Relaxed surfaces of CsSc12Te15 (P-62m)

Miller indices refer to the conventional cell with roughly a = 7.2 Å, c = 19.4 Å. A slab's termination, or an adsorbate's site, needn't be the most stable one. Unless it was free, the lattice is the bulk crystal's, which may come from another functional.

A (0001) slab (2 Cs, 24 Sc and 30 Te atoms), relaxed in r2SCAN+rVV10:
56
Lattice="7.1937 0 0 0 12.4599 0 0 0 35.8171" pbc="T T F"
Cs 0.003 0 8.463
Te 2.445 0 11.141
Te 5.983 2.106 11.149
Te 2.391 4.15 11.104
Te 5.983 6.23 11.107
Te 2.391 8.31 11.104
Te 5.983 10.354 11.149
Sc 1.187 6.23 12.622
Sc 4.825 0 12.701
Sc 1.215 2.098 12.668
Sc 4.77 4.191 12.655
Sc 4.77 8.269 12.655
Sc 1.215 10.362 12.668
Te 0.019 0 14.5
Te 3.603 2.084 14.502
Te 7.188 4.161 14.496
Te 3.579 6.23 14.506
Te 7.188 8.299 14.496
Te 3.603 10.376 14.502
Sc 4.801 0 16.194
Sc 1.199 2.089 16.196
Sc 4.797 4.161 16.204
Sc 1.189 6.23 16.208
Sc 4.797 8.299 16.204
Sc 1.199 10.371 16.196
Te 2.396 0 17.897
Te 5.996 2.076 17.905
Te 2.399 4.154 17.912
Te 5.993 6.23 17.92
Te 2.399 8.306 17.912
Te 5.996 10.384 17.905
Sc 4.786 0 19.609
Sc 1.201 2.069 19.613
Sc 4.796 4.141 19.621
Sc 1.204 6.23 19.623
Sc 4.796 8.319 19.621
Sc 1.201 10.391 19.613
Te 7.175 0 21.311
Te 3.591 2.069 21.321
Te 0.006 4.146 21.315
Te 3.615 6.23 21.317
Te 0.006 8.314 21.315
Te 3.591 10.391 21.321
Sc 4.812 4.132 23.149
Sc 1.228 6.23 23.116
Sc 4.812 8.328 23.149
Sc 4.784 0 23.195
Sc 1.173 2.039 23.162
Sc 1.173 10.421 23.162
Te 2.386 0 24.71
Te 5.988 2.08 24.713
Te 2.386 4.124 24.668
Te 6.042 6.23 24.676
Te 2.386 8.336 24.668
Te 5.988 10.38 24.713
Cs 3.6 6.23 27.354

A (11-20) slab (3 Cs, 36 Sc and 45 Te atoms), relaxed in r2SCAN+rVV10 with the first 35 atoms held:
84
Lattice="12.4599 0 0 0 19.4371 0 0 0 27.1706" pbc="T T F"
Te 2.077 3.411 11.787
Te 6.23 3.406 11.787
Te 10.383 3.411 11.787
Cs 6.23 9.719 11.787
Te 2.077 16.027 11.787
Te 6.23 16.031 11.787
Te 10.383 16.027 11.787
Sc 0 1.707 12.983
Sc 4.151 1.707 12.987
Sc 8.309 1.707 12.987
Sc 0 5.247 12.998
Sc 4.164 5.247 12.98
Sc 8.296 5.247 12.98
Sc 0 14.19 12.998
Sc 4.164 14.19 12.98
Sc 8.296 14.19 12.98
Sc 0 17.73 12.983
Sc 4.151 17.73 12.987
Sc 8.309 17.73 12.987
Te 2.075 0 14.186
Te 6.23 0 14.183
Te 10.385 0 14.186
Te 2.097 6.784 14.173
Te 6.23 6.784 14.208
Te 10.363 6.784 14.173
Te 2.097 12.653 14.173
Te 6.23 12.653 14.208
Te 10.363 12.653 14.173
Te 0 3.406 15.384
Te 4.153 3.411 15.384
Te 8.307 3.411 15.384
Cs 0 9.719 15.384
Te 0 16.031 15.384
Te 4.153 16.027 15.384
Te 8.307 16.027 15.384
Te 0 3.306 8.074
Te 4.15 3.309 8.08
Te 8.31 3.309 8.08
Te 0 16.131 8.074
Te 4.15 16.128 8.08
Te 8.31 16.128 8.08
Sc 2.076 1.768 9.441
Sc 6.23 1.768 9.436
Sc 10.384 1.768 9.441
Sc 2.076 17.669 9.441
Sc 6.23 17.669 9.436
Sc 10.384 17.669 9.441
Sc 2.058 5 9.461
Sc 6.23 4.991 9.455
Sc 10.402 5 9.461
Sc 2.058 14.437 9.461
Sc 6.23 14.447 9.455
Sc 10.402 14.437 9.461
Te 4.147 6.687 10.423
Te 8.313 6.687 10.423
Te 4.147 12.75 10.423
Te 8.313 12.75 10.423
Te 0 6.682 10.456
Te 0 12.755 10.456
Te 0 0 10.562
Te 4.154 0 10.564
Te 8.306 0 10.564
Sc 2.081 1.581 16.515
Sc 6.23 1.583 16.515
Sc 10.379 1.581 16.515
Sc 2.081 17.856 16.515
Sc 6.23 17.854 16.515
Sc 10.379 17.856 16.515
Sc 6.23 5.3 16.603
Sc 2.074 5.357 16.588
Sc 10.386 5.357 16.588
Sc 2.074 14.08 16.588
Sc 6.23 14.137 16.603
Sc 10.386 14.08 16.588
Te 0 0 17.851
Te 4.154 0 17.854
Te 8.306 0 17.854
Cs 6.23 9.719 17.885
Te 0 6.445 18.019
Te 0 12.992 18.019
Te 4.162 6.242 18.158
Te 8.298 6.242 18.158
Te 4.162 13.195 18.158
Te 8.298 13.195 18.158

A (11-21) slab (3 Cs, 36 Sc and 45 Te atoms), relaxed in r2SCAN+rVV10 with the first 30 atoms held:
84
Lattice="12.4599 0 0 6.23 19.7671 0 0 0 27.6895" pbc="T T F"
Te 2.097 5.583 12.392
Te 6.23 5.576 12.426
Te 10.363 5.583 12.392
Sc 4.164 13.082 12.565
Sc 8.296 13.082 12.565
Sc 12.46 13.078 12.584
Te 4.153 2.045 12.968
Te 8.307 2.045 12.968
Te 12.46 2.04 12.967
Sc 8.309 16.561 13.217
Sc 12.46 16.562 13.213
Sc 16.611 16.561 13.217
Te 6.23 11.346 13.494
Te 10.363 11.353 13.459
Te 14.557 11.353 13.459
Sc 2.079 0.151 13.838
Sc 6.23 0.152 13.834
Sc 10.381 0.151 13.838
Cs 12.46 8.247 14.116
Sc 2.066 3.633 14.475
Sc 6.23 3.63 14.494
Sc 10.394 3.633 14.475
Te 6.23 18.022 14.704
Te 10.385 18.022 14.706
Te 14.535 18.022 14.706
Te 8.307 14.45 15.264
Te 16.613 14.45 15.264
Te 12.46 14.455 15.264
Te 4.133 4.928 15.928
Te 8.327 4.928 15.928
Te 8.311 15.877 8.153
Te 12.46 15.886 8.151
Te 16.609 15.877 8.153
Sc 6.23 13.994 9.211
Sc 10.405 13.985 9.221
Sc 14.515 13.985 9.221
Te 2.076 2.73 9.367
Te 6.23 2.732 9.359
Te 10.384 2.73 9.367
Te 4.146 12.127 9.801
Te 8.314 12.127 9.801
Te 12.46 12.125 9.838
Sc 6.23 17.142 9.769
Sc 10.383 17.138 9.783
Sc 14.537 17.138 9.783
Sc 4.153 0.917 10.363
Sc 8.307 0.917 10.363
Sc 12.46 0.919 10.358
Cs 6.23 9.011 10.683
Sc 4.159 4.082 11.058
Sc 8.3 4.082 11.058
Sc 12.46 4.104 11.062
Te 8.305 18.715 11.141
Te 12.46 18.717 11.142
Te 16.615 18.715 11.141
Te 6.23 15.115 11.815
Te 10.381 15.108 11.822
Te 14.538 15.108 11.822
Te 12.46 4.876 16.02
Sc 10.392 12.315 16.095
Sc 14.528 12.315 16.095
Sc 6.23 12.356 16.123
Te 2.078 1.309 16.499
Te 10.382 1.309 16.499
Te 6.23 1.319 16.598
Sc 6.23 16.033 16.707
Sc 10.377 16.03 16.712
Sc 14.542 16.03 16.712
Te 12.46 10.952 17.278
Sc 6.23 19.12 17.327
Sc 10.353 19.108 17.326
Sc 14.567 19.108 17.326
Te 4.156 11.209 17.528
Te 8.304 11.209 17.528
Cs 6.23 7.758 17.927
Sc 12.46 2.912 18.101
Sc 4.19 3.053 18.051
Sc 8.27 3.053 18.051
Te 8.301 17.298 18.335
Te 12.46 17.31 18.322
Te 16.619 17.298 18.335
Te 6.23 4.044 19.603
Te 2.123 2.927 19.869
Te 10.337 2.927 19.869

A (11-22) slab (4 Cs, 48 Sc and 60 Te atoms), relaxed in r2SCAN+rVV10 with the first 60 atoms held:
112
Lattice="12.4599 0 0 0 20.7256 0 0 0 32.309" pbc="T T F"
Te 4.133 8.541 12.63
Te 8.327 8.541 12.63
Cs 6.23 5.369 12.747
Te 0 8.529 12.663
Sc 2.079 13.715 13.28
Sc 6.23 13.716 13.277
Sc 10.381 13.715 13.28
Te 0 18.926 13.929
Te 4.153 18.93 13.931
Te 8.307 18.93 13.931
Te 2.097 1.789 13.967
Te 6.23 1.777 13.999
Te 10.363 1.789 13.967
Sc 2.079 16.916 14.465
Sc 6.23 16.917 14.462
Sc 10.381 16.916 14.465
Te 2.077 11.285 14.937
Te 6.23 11.289 14.938
Te 10.383 11.285 14.937
Te 0 14.9 14.994
Te 4.155 14.899 14.997
Te 8.305 14.899 14.997
Sc 0 9.142 15.435
Sc 4.164 9.149 15.418
Sc 8.296 9.149 15.418
Sc 2.066 20.239 15.687
Sc 6.23 20.232 15.705
Sc 10.394 20.239 15.687
Te 2.097 7.292 16.003
Te 6.23 7.28 16.036
Te 10.363 7.292 16.003
Cs 0 4.121 16.12
Sc 0 12.467 16.65
Sc 4.151 12.466 16.653
Sc 8.309 12.466 16.653
Te 4.133 0.541 17.34
Te 8.327 0.541 17.34
Te 2.077 17.682 17.304
Te 6.23 17.678 17.302
Te 10.383 17.682 17.304
Te 0 0.529 17.373
Sc 0 15.669 17.835
Sc 4.151 15.667 17.838
Sc 8.309 15.667 17.838
Te 0 10.041 18.311
Te 4.153 10.036 18.31
Te 8.307 10.036 18.31
Te 2.075 13.651 18.37
Te 6.23 13.652 18.367
Te 10.385 13.651 18.37
Sc 2.066 7.9 18.791
Sc 6.23 7.894 18.809
Sc 10.394 7.9 18.791
Sc 0 18.984 19.078
Sc 4.164 18.99 19.06
Sc 8.296 18.99 19.06
Te 0 6.032 19.409
Te 4.133 6.044 19.377
Te 8.327 6.044 19.377
Cs 6.23 2.872 19.494
Te 2.078 13.934 8.176
Te 6.23 13.928 8.18
Te 10.382 13.934 8.176
Sc 0 11.867 8.886
Sc 4.152 11.862 8.889
Sc 8.308 11.862 8.889
Te 2.073 9.944 9.142
Te 6.23 9.938 9.146
Te 10.387 9.944 9.142
Sc 0 14.89 9.991
Sc 4.153 14.882 9.998
Sc 8.307 14.882 9.998
Te 2.076 20.217 10.501
Te 6.23 20.22 10.496
Te 10.384 20.217 10.501
Sc 0 18.262 11.17
Sc 4.152 18.259 11.172
Sc 8.308 18.259 11.172
Te 0 12.534 11.648
Te 2.076 16.191 11.613
Te 6.23 16.192 11.61
Te 10.383 16.191 11.613
Te 4.151 12.521 11.65
Te 8.309 12.521 11.65
Sc 2.049 10.362 11.994
Sc 6.23 10.368 11.997
Sc 10.411 10.362 11.994
Sc 4.156 0.537 12.402
Sc 8.304 0.537 12.402
Sc 0 0.558 12.408
Sc 2.079 11.349 20.019
Sc 10.381 11.349 20.019
Sc 6.23 11.352 20.015
Te 0 16.333 20.735
Te 4.155 16.333 20.683
Te 8.305 16.333 20.683
Te 2.105 20.034 20.733
Te 10.355 20.034 20.733
Te 6.23 19.975 20.783
Sc 2.094 14.255 21.135
Sc 6.23 14.26 21.136
Sc 10.366 14.255 21.135
Te 0 12.314 21.84
Te 4.157 12.306 21.845
Te 8.303 12.306 21.845
Sc 6.23 17.711 22.499
Sc 2.078 17.776 22.457
Sc 10.382 17.776 22.457
Cs 0 1.175 23.25
Te 0 18.255 24.215
Te 4.128 17.654 24.274
Te 8.331 17.654 24.274

A (21-30) slab (5 Cs, 60 Sc and 75 Te atoms), relaxed in r2SCAN+rVV10 with the first 47 atoms held:
140
Lattice="19.0328 0 0 0 19.4371 0 0 0 28.9612" pbc="T T F"
Te 13.14 0 12.9
Sc 0.455 1.707 12.901
Te 6.797 3.411 12.899
Sc 0.444 5.247 12.891
Te 13.164 6.784 12.892
Te 13.164 12.653 12.892
Sc 0.444 14.19 12.891
Te 6.797 16.027 12.899
Sc 0.455 17.73 12.901
Te 17.221 0 13.683
Sc 4.532 1.707 13.682
Te 10.876 3.406 13.684
Sc 4.529 5.247 13.697
Te 17.216 6.784 13.707
Cs 10.876 9.719 13.684
Te 17.216 12.653 13.707
Sc 4.529 14.19 13.697
Te 10.876 16.031 13.684
Sc 4.532 17.73 13.682
Te 2.267 0 14.47
Sc 8.608 1.707 14.47
Te 14.954 3.411 14.469
Sc 8.622 5.247 14.465
Te 2.248 6.784 14.454
Te 2.248 12.653 14.454
Sc 8.622 14.19 14.465
Te 14.954 16.027 14.469
Sc 8.608 17.73 14.47
Sc 12.679 5.247 15.246
Te 6.366 6.784 15.247
Te 6.366 12.653 15.247
Sc 12.679 14.19 15.246
Te 6.343 0 15.255
Sc 12.69 1.707 15.256
Te 0 3.411 15.254
Te 0 16.027 15.254
Sc 12.69 17.73 15.256
Te 10.423 0 16.037
Sc 16.767 1.707 16.037
Te 4.078 3.406 16.039
Cs 4.078 9.719 16.039
Te 4.078 16.031 16.039
Sc 16.767 17.73 16.037
Sc 16.765 5.247 16.051
Te 10.418 6.784 16.062
Te 10.418 12.653 16.062
Sc 16.765 14.19 16.051
Te 1.329 3.359 8.143
Te 1.329 16.078 8.143
Te 5.477 3.34 8.877
Te 5.477 16.098 8.877
Sc 18.313 1.679 9.33
Sc 18.38 5.162 9.335
Sc 18.38 14.275 9.335
Sc 18.313 17.758 9.33
Te 15.964 6.436 9.412
Te 15.964 13.002 9.412
Te 15.994 0 9.621
Te 9.549 3.34 9.683
Te 9.549 16.097 9.683
Sc 3.197 1.823 9.862
Sc 3.235 5.008 9.921
Sc 3.235 14.429 9.921
Sc 3.197 17.614 9.862
Te 13.551 3.36 10.467
Te 1.129 6.862 10.541
Te 1.129 12.575 10.541
Te 13.551 16.077 10.467
Sc 7.256 1.78 10.594
Sc 7.241 5.016 10.626
Sc 7.241 14.421 10.626
Sc 7.256 17.658 10.594
Te 1.089 0 10.661
Cs 17.386 9.719 11.135
Te 5.059 6.715 11.242
Te 5.059 12.722 11.242
Te 5.022 0 11.311
Sc 11.325 1.778 11.396
Sc 11.348 5.045 11.441
Sc 11.348 14.392 11.441
Sc 11.325 17.659 11.396
Te 17.67 3.405 11.455
Te 17.67 16.032 11.455
Sc 15.385 5.294 11.937
Sc 15.385 14.143 11.937
Sc 15.378 1.687 12.015
Te 9.096 6.711 11.98
Te 9.096 12.726 11.98
Sc 15.378 17.75 12.015
Te 9.073 0 12.094
Te 2.717 3.406 12.208
Te 2.717 16.031 12.208
Te 14.511 0 16.74
Te 14.483 6.857 16.787
Te 14.483 12.58 16.787
Sc 1.843 1.723 16.928
Te 8.144 3.371 16.87
Sc 1.87 5.299 16.935
Sc 1.87 14.138 16.935
Te 8.144 16.066 16.87
Sc 1.843 17.714 16.928
Te 18.6 0 17.436
Te 18.584 6.921 17.537
Te 18.584 12.516 17.537
Sc 5.886 1.574 17.553
Sc 5.887 5.361 17.608
Sc 5.887 14.076 17.608
Sc 5.886 17.863 17.553
Te 12.214 3.38 17.674
Te 12.214 16.057 17.674
Te 16.139 3.398 18.298
Te 16.139 16.039 18.298
Sc 9.965 1.563 18.353
Sc 9.979 5.307 18.419
Sc 9.979 14.13 18.419
Sc 9.965 17.874 18.353
Te 3.64 0 18.491
Te 3.641 6.631 18.56
Te 3.641 12.806 18.56
Sc 14.036 1.541 19.097
Cs 16.074 9.719 19.119
Sc 14.036 17.896 19.097
Sc 14.027 5.405 19.155
Sc 14.027 14.032 19.155
Te 7.672 0 19.28
Te 1.208 3.355 19.34
Te 1.208 16.082 19.34
Cs 9.555 9.719 19.424
Sc 17.934 1.665 19.595
Sc 17.994 5.159 19.564
Te 7.641 6.169 19.591
Te 7.641 13.268 19.591
Sc 17.994 14.278 19.564
Sc 17.934 17.772 19.595
Te 11.75 0 20.076
Te 11.731 6.42 20.26
Te 11.731 13.017 20.26
Te 15.893 0 20.806
Te 15.949 6.155 21.082
Te 15.949 13.282 21.082

A (11-20) slab (3 Cs, 36 Sc and 45 Te atoms), relaxed in r2SCAN+rVV10 with the first 28 atoms held:
84
Lattice="12.4599 0 0 0 19.4371 0 0 0 25.9949" pbc="T T F"
Te 2.077 3.411 11.787
Te 6.23 3.406 11.787
Te 10.383 3.411 11.787
Cs 6.23 9.719 11.787
Te 2.077 16.027 11.787
Te 6.23 16.031 11.787
Te 10.383 16.027 11.787
Sc 0 1.707 12.983
Sc 4.151 1.707 12.987
Sc 8.309 1.707 12.987
Sc 0 5.247 12.998
Sc 4.164 5.247 12.98
Sc 8.296 5.247 12.98
Sc 0 14.19 12.998
Sc 4.164 14.19 12.98
Sc 8.296 14.19 12.98
Sc 0 17.73 12.983
Sc 4.151 17.73 12.987
Sc 8.309 17.73 12.987
Te 2.075 0 14.186
Te 6.23 0 14.183
Te 10.385 0 14.186
Te 2.097 6.784 14.173
Te 6.23 6.784 14.208
Te 10.363 6.784 14.173
Te 2.097 12.653 14.173
Te 6.23 12.653 14.208
Te 10.363 12.653 14.173
Te 0 3.284 8.049
Te 0 16.153 8.049
Te 4.16 3.284 8.05
Te 8.299 3.284 8.05
Te 4.16 16.153 8.05
Te 8.299 16.153 8.05
Cs 0 9.719 8.646
Sc 2.078 1.756 9.439
Sc 6.23 1.758 9.437
Sc 10.382 1.756 9.439
Sc 2.099 4.932 9.432
Sc 10.361 4.932 9.432
Sc 6.23 4.969 9.441
Sc 2.099 14.505 9.432
Sc 6.23 14.468 9.441
Sc 10.361 14.505 9.432
Sc 2.078 17.681 9.439
Sc 6.23 17.679 9.437
Sc 10.382 17.681 9.439
Te 0 6.618 10.422
Te 4.142 6.688 10.385
Te 8.317 6.688 10.385
Te 4.142 12.749 10.385
Te 8.317 12.749 10.385
Te 0 12.819 10.422
Te 0 0 10.569
Te 4.155 0 10.569
Te 8.305 0 10.569
Te 4.159 3.35 15.388
Te 8.301 3.35 15.388
Te 0 3.357 15.447
Te 0 16.08 15.447
Te 4.159 16.088 15.388
Te 8.301 16.088 15.388
Cs 0 9.719 16.17
Sc 2.101 1.561 16.558
Sc 6.23 1.567 16.553
Sc 10.359 1.561 16.558
Sc 2.064 5.296 16.592
Sc 6.23 5.259 16.633
Sc 10.396 5.296 16.592
Sc 2.064 14.141 16.592
Sc 10.396 14.141 16.592
Sc 6.23 14.178 16.633
Sc 2.101 17.876 16.558
Sc 6.23 17.87 16.553
Sc 10.359 17.876 16.558
Te 0 0 17.885
Te 4.162 0 17.906
Te 8.298 0 17.906
Te 0 6.335 18.081
Te 0 13.102 18.081
Te 4.131 5.692 18.355
Te 8.329 5.692 18.355
Te 4.131 13.745 18.355
Te 8.329 13.745 18.355

A (21-31) slab (5 Cs, 60 Sc and 75 Te atoms), relaxed in r2SCAN+rVV10 with the first 64 atoms held:
140
Lattice="19.0328 0 0 6.7974 19.5792 0 0 0 30.096" pbc="T T F"
Te 13.164 11.523 12.452
Te 9.065 18.352 12.497
Te 17.216 5.6 12.556
Sc 19.476 13.05 12.636
Sc 8.608 0.467 12.702
Te 14.954 2.159 12.906
Cs 10.876 8.515 12.886
Te 6.797 14.872 12.865
Sc 8.622 3.982 13.123
Sc 19.488 16.563 13.072
Te 2.248 5.51 13.297
Te 17.216 11.425 13.261
Te 13.14 18.258 13.276
Sc 4.529 12.953 13.436
Sc 12.69 0.373 13.482
Te 10.876 14.782 13.645
Te 19.033 2.064 13.686
Sc 23.565 16.469 13.847
Sc 12.679 3.888 13.898
Te 21.281 11.335 14.003
Te 6.366 5.415 14.084
Te 17.221 18.163 14.053
Sc 8.622 12.86 14.199
Sc 16.767 0.279 14.257
Te 14.954 14.683 14.424
Te 4.078 1.965 14.464
Sc 8.608 16.374 14.629
Sc 16.765 3.791 14.698
Te 6.366 11.24 14.79
Te 21.3 18.069 14.835
Te 10.418 5.317 14.893
Sc 1.81 0.184 15.04
Sc 12.679 12.767 14.974
Te 8.157 1.875 15.244
Cs 4.078 8.232 15.223
Te 19.033 14.589 15.203
Sc 12.69 16.28 15.409
Sc 1.825 3.699 15.461
Te 14.484 5.227 15.635
Te 10.418 11.142 15.599
Te 6.343 17.974 15.614
Sc 5.893 0.089 15.82
Sc 16.765 12.67 15.773
Te 12.235 1.781 16.023
Te 23.111 14.499 15.983
Sc 5.882 3.605 16.236
Sc 16.767 16.186 16.185
Te 14.484 11.052 16.34
Te 18.602 5.131 16.421
Te 10.423 17.88 16.39
Sc 20.857 12.577 16.536
Sc 16.767 19.575 16.595
Te 16.314 1.682 16.802
Te 8.157 14.4 16.761
Sc 9.967 3.508 17.036
Sc 20.843 16.091 16.967
Te 18.602 10.957 17.127
Te 3.621 5.033 17.231
Te 14.503 17.786 17.173
Sc 5.882 12.483 17.311
Sc 20.843 19.48 17.377
Te 12.235 14.305 17.54
Te 1.359 1.592 17.582
Cs 16.314 7.949 17.561
Te 20.357 15.496 8.152
Te 13.55 2.616 8.946
Te 5.479 15.428 8.88
Te 15.95 12.292 9.036
Sc 18.37 13.578 9.121
Sc 18.309 17.02 9.542
Te 17.733 2.55 9.698
Sc 22.259 13.651 9.715
Te 9.548 15.337 9.684
Sc 11.519 0.788 9.934
Sc 22.234 16.81 10.037
Te 20.148 11.726 10.102
Te 15.999 18.674 10.054
Sc 15.446 0.874 10.417
Sc 11.557 4.254 10.377
Sc 7.239 13.556 10.412
Te 2.74 2.448 10.525
Cs 17.283 9.005 10.525
Te 13.547 15.223 10.456
Te 9.167 5.491 10.738
Te 5.055 11.795 10.818
Sc 7.255 16.773 10.778
Sc 15.462 4.031 10.893
Te 20.132 18.536 11.042
Sc 0.464 0.755 11.204
Sc 11.347 13.431 11.22
Te 6.755 2.309 11.332
Te 17.666 15.05 11.442
Te 9.098 11.713 11.546
Sc 11.319 16.681 11.573
Sc 19.453 3.983 11.694
Te 13.373 5.805 11.742
Sc 15.368 13.142 11.688
Te 24.057 18.466 11.684
Sc 4.518 0.639 11.999
Te 21.748 14.961 12.18
Sc 15.379 16.693 12.196
Te 10.888 2.231 12.257
Sc 4.522 3.899 12.469
Sc 5.896 16.135 17.7
Te 18.586 17.717 17.775
Sc 14.116 3.455 17.924
Te 7.679 5.007 17.958
Te 22.651 11.092 18.039
Sc 9.979 12.324 18.116
Sc 24.949 19.278 18.087
Te 16.138 14.262 18.243
Te 5.401 1.455 18.415
Sc 9.969 16.03 18.475
Sc 18.1 3.402 18.598
Te 11.796 5.001 18.686
Te 22.664 17.606 18.76
Sc 14.041 12.171 18.89
Sc 9.936 19.167 18.865
Te 9.333 1.405 19.057
Te 7.611 11.472 19.246
Te 20.253 14.234 19.255
Sc 14.001 15.963 19.288
Sc 3.169 3.289 19.431
Sc 18.006 12.423 19.36
Te 7.673 17.474 19.593
Te 15.875 4.607 19.686
Sc 14.003 19.049 19.662
Sc 17.933 15.831 19.751
Te 11.718 11.115 19.908
Te 13.438 1.23 20.031
Cs 9.341 7.923 20.057
Sc 17.932 19.11 20.126
Sc 7.238 3.297 20.165
Te 11.712 17.385 20.398
Sc 11.207 3.026 20.503
Te 15.962 11.183 20.677
Te 19.789 3.353 20.786
Te 15.877 17.322 21.145
Te 4.921 3.883 21.466
Te 9.188 3.91 22.102
